Relaxed structures: Ta6MnAl6

In Ta6MnAl6, one Ta atom in 24 (14-fold site) was replaced by V, Nb or W. All runs used one cell of 52 atoms, in which the atoms and the lattice relaxed.

Ta6MnAl6 (R-3m), spin-polarized, not the ground state, relaxed in r2SCAN:
{"group": "R-3m", "cell": {"a": 5.118, "c": 27.364}, "sites": [["Al", "18h", 0.0016, 0.5008, 0.4089], ["Mn", "3a", 0, 0, 0], ["Ta", "6c", 0, 0, 0.1676], ["Ta", "6c", 0, 0, 0.3517], ["Ta", "6c", 0, 0, 0.4546]]}

Ta6MnAl6 (R-3m), spin-polarized, not the ground state, relaxed in PBEsol:
{"group": "R-3m", "cell": {"a": 5.085, "c": 27.159}, "sites": [["Al", "18h", 0.0006, 0.5003, 0.4078], ["Mn", "3a", 0, 0, 0], ["Ta", "6c", 0, 0, 0.1677], ["Ta", "6c", 0, 0, 0.3522], ["Ta", "6c", 0, 0, 0.4548]]}

V substituting for Ta (14-fold site) in Ta6MnAl6 (R-3m), 1 in 24, spin-polarized, not the ground state, relaxed in r2SCAN:
{"group": "R3m", "cell": {"a": 10.224, "c": 27.28}, "sites": [["Al", "9b", 0.0829, 0.1658, 0.758], ["Al", "9b", 0.0841, 0.1681, 0.5755], ["Al", "9b", 0.1661, 0.0831, 0.242], ["Al", "9b", 0.1678, 0.0839, 0.4245], ["Al", "18c", 0.0007, 0.2497, 0.091], ["Al", "18c", 0.0857, 0.4183, 0.5761], ["Mn", "3a", 0, 0, 0.5], ["Mn", "9b", 0.0001, 0.5001, 0.5001], ["Ta", "3a", 0, 0, 0.041], ["Ta", "3a", 0, 0, 0.1473], ["Ta", "3a", 0, 0, 0.3324], ["Ta", "3a", 0, 0, 0.6676], ["Ta", "3a", 0, 0, 0.8533], ["Ta", "9b", 0, 0.5, 0.6676], ["Ta", "9b", 0.0001, 0.5, 0.3327], ["Ta", "9b", 0.0002, 0.5001, 0.9546], ["Ta", "9b", 0.0005, 0.5003, 0.8516], ["Ta", "9b", 0.1668, 0.3336, 0.3788], ["Ta", "9b", 0.1669, 0.3337, 0.482], ["V", "3a", 0, 0, 0.9538]]}

V substituting for Ta (14-fold site) in Ta6MnAl6 (R-3m), 1 in 24, spin-polarized, not the ground state, relaxed in PBEsol:
{"group": "R3m", "cell": {"a": 10.158, "c": 27.064}, "sites": [["Al", "9b", 0.0833, 0.1666, 0.759], ["Al", "9b", 0.0836, 0.1672, 0.5745], ["Al", "9b", 0.1663, 0.0832, 0.2409], ["Al", "9b", 0.1675, 0.0838, 0.4255], ["Al", "18c", 0.0002, 0.2482, 0.0915], ["Al", "18c", 0.084, 0.4172, 0.5747], ["Mn", "3a", 0, 0, 0.5], ["Mn", "9b", 0.1667, 0.3335, 0.8332], ["Ta", "3a", 0, 0, 0.1461], ["Ta", "3a", 0, 0, 0.3323], ["Ta", "3a", 0, 0, 0.6678], ["Ta", "3a", 0, 0, 0.8534], ["Ta", "3a", 0, 0, 0.9594], ["Ta", "9b", 0, 0.5, 0.6675], ["Ta", "9b", 0.0001, 0.5, 0.3322], ["Ta", "9b", 0.0003, 0.5001, 0.9547], ["Ta", "9b", 0.0005, 0.5002, 0.8517], ["Ta", "9b", 0.1668, 0.3336, 0.3786], ["Ta", "9b", 0.167, 0.334, 0.4814], ["V", "3a", 0, 0, 0.0459]]}

Nb substituting for Ta (14-fold site) in Ta6MnAl6 (R-3m), 1 in 24, spin-polarized, not the ground state, relaxed in r2SCAN:
{"group": "R3m", "cell": {"a": 10.241, "c": 27.348}, "sites": [["Al", "9b", 0.0829, 0.1658, 0.758], ["Al", "9b", 0.0837, 0.1675, 0.5755], ["Al", "9b", 0.1657, 0.0828, 0.2421], ["Al", "9b", 0.1676, 0.0838, 0.4246], ["Al", "18c", 0.0008, 0.2501, 0.091], ["Al", "18c", 0.0835, 0.416, 0.5756], ["Mn", "3a", 0, 0, 0.5], ["Mn", "9b", 0.1667, 0.3334, 0.8333], ["Nb", "3a", 0, 0, 0.9546], ["Ta", "3a", 0, 0, 0.0443], ["Ta", "3a", 0, 0, 0.1481], ["Ta", "3a", 0, 0, 0.3326], ["Ta", "3a", 0, 0, 0.6676], ["Ta", "3a", 0, 0, 0.8519], ["Ta", "9b", 0.0001, 0.5001, 0.9547], ["Ta", "9b", 0.0002, 0.5001, 0.8517], ["Ta", "9b", 0.0015, 0.5008, 0.3325], ["Ta", "9b", 0.1667, 0.3333, 0.3788], ["Ta", "9b", 0.1667, 0.3335, 0.4817], ["Ta", "9b", 0.1675, 0.3349, 0.0009]]}

Nb substituting for Ta (14-fold site) in Ta6MnAl6 (R-3m), 1 in 24, spin-polarized, not the ground state, relaxed in PBEsol:
{"group": "R3m", "cell": {"a": 10.174, "c": 27.142}, "sites": [["Al", "9b", 0.0831, 0.1663, 0.2589], ["Al", "9b", 0.0835, 0.1671, 0.0744], ["Al", "9b", 0.1663, 0.0832, 0.741], ["Al", "9b", 0.167, 0.0835, 0.9255], ["Al", "18c", 0.0003, 0.2503, 0.5921], ["Al", "18c", 0.0837, 0.4168, 0.0746], ["Mn", "3a", 0, 0, 0], ["Mn", "9b", 0.0002, 0.5001, 0], ["Nb", "3a", 0, 0, 0.5451], ["Ta", "3a", 0, 0, 0.1676], ["Ta", "3a", 0, 0, 0.3523], ["Ta", "3a", 0, 0, 0.4559], ["Ta", "3a", 0, 0, 0.6476], ["Ta", "3a", 0, 0, 0.8322], ["Ta", "9b", 0, 0.5, 0.3521], ["Ta", "9b", 0.0001, 0.5, 0.4547], ["Ta", "9b", 0.0014, 0.5007, 0.8323], ["Ta", "9b", 0.1667, 0.3334, 0.8785], ["Ta", "9b", 0.1668, 0.3335, 0.9812], ["Ta", "9b", 0.1674, 0.3347, 0.501]]}

W substituting for Ta (14-fold site) in Ta6MnAl6 (R-3m), 1 in 24, spin-polarized, not the ground state, relaxed in r2SCAN:
{"group": "R3m", "cell": {"a": 10.223, "c": 27.331}, "sites": [["Al", "9b", 0.0831, 0.1661, 0.2579], ["Al", "9b", 0.0838, 0.1676, 0.0755], ["Al", "9b", 0.1659, 0.083, 0.7421], ["Al", "9b", 0.1679, 0.084, 0.9246], ["Al", "18c", 0.0007, 0.2492, 0.5909], ["Al", "18c", 0.0841, 0.4167, 0.0756], ["Mn", "3a", 0, 0, 0], ["Mn", "9b", 0.0003, 0.5001, 0], ["Ta", "3a", 0, 0, 0.1673], ["Ta", "3a", 0, 0, 0.3516], ["Ta", "3a", 0, 0, 0.4564], ["Ta", "3a", 0, 0, 0.6465], ["Ta", "3a", 0, 0, 0.8323], ["Ta", "9b", 0, 0.5, 0.3514], ["Ta", "9b", 0, 0.5, 0.1676], ["Ta", "9b", 0.0002, 0.5001, 0.4546], ["Ta", "9b", 0.0002, 0.5001, 0.8326], ["Ta", "9b", 0.1667, 0.3334, 0.8787], ["Ta", "9b", 0.1667, 0.3334, 0.9817], ["W", "3a", 0, 0, 0.5469]]}

W substituting for Ta (14-fold site) in Ta6MnAl6 (R-3m), 1 in 24, spin-polarized, not the ground state, relaxed in PBEsol:
{"group": "R3m", "cell": {"a": 10.155, "c": 27.127}, "sites": [["Al", "9b", 0.0832, 0.1665, 0.759], ["Al", "9b", 0.0836, 0.1673, 0.5744], ["Al", "9b", 0.1667, 0.0833, 0.2412], ["Al", "9b", 0.167, 0.0835, 0.4254], ["Al", "18c", 0.0002, 0.2498, 0.0921], ["Al", "18c", 0.0845, 0.4177, 0.5747], ["Mn", "3a", 0, 0, 0.4999], ["Mn", "9b", 0.1669, 0.3339, 0.8334], ["Ta", "3a", 0, 0, 0.0436], ["Ta", "3a", 0, 0, 0.1478], ["Ta", "3a", 0, 0, 0.3326], ["Ta", "3a", 0, 0, 0.6677], ["Ta", "3a", 0, 0, 0.8539], ["Ta", "9b", 0, 0.5, 0.9548], ["Ta", "9b", 0.0002, 0.5001, 0.6675], ["Ta", "9b", 0.0003, 0.5002, 0.8521], ["Ta", "9b", 0.1667, 0.3334, 0.4815], ["Ta", "9b", 0.1667, 0.3335, 0.3786], ["Ta", "9b", 0.1668, 0.3335, 0.6656], ["W", "3a", 0, 0, 0.9534]]}
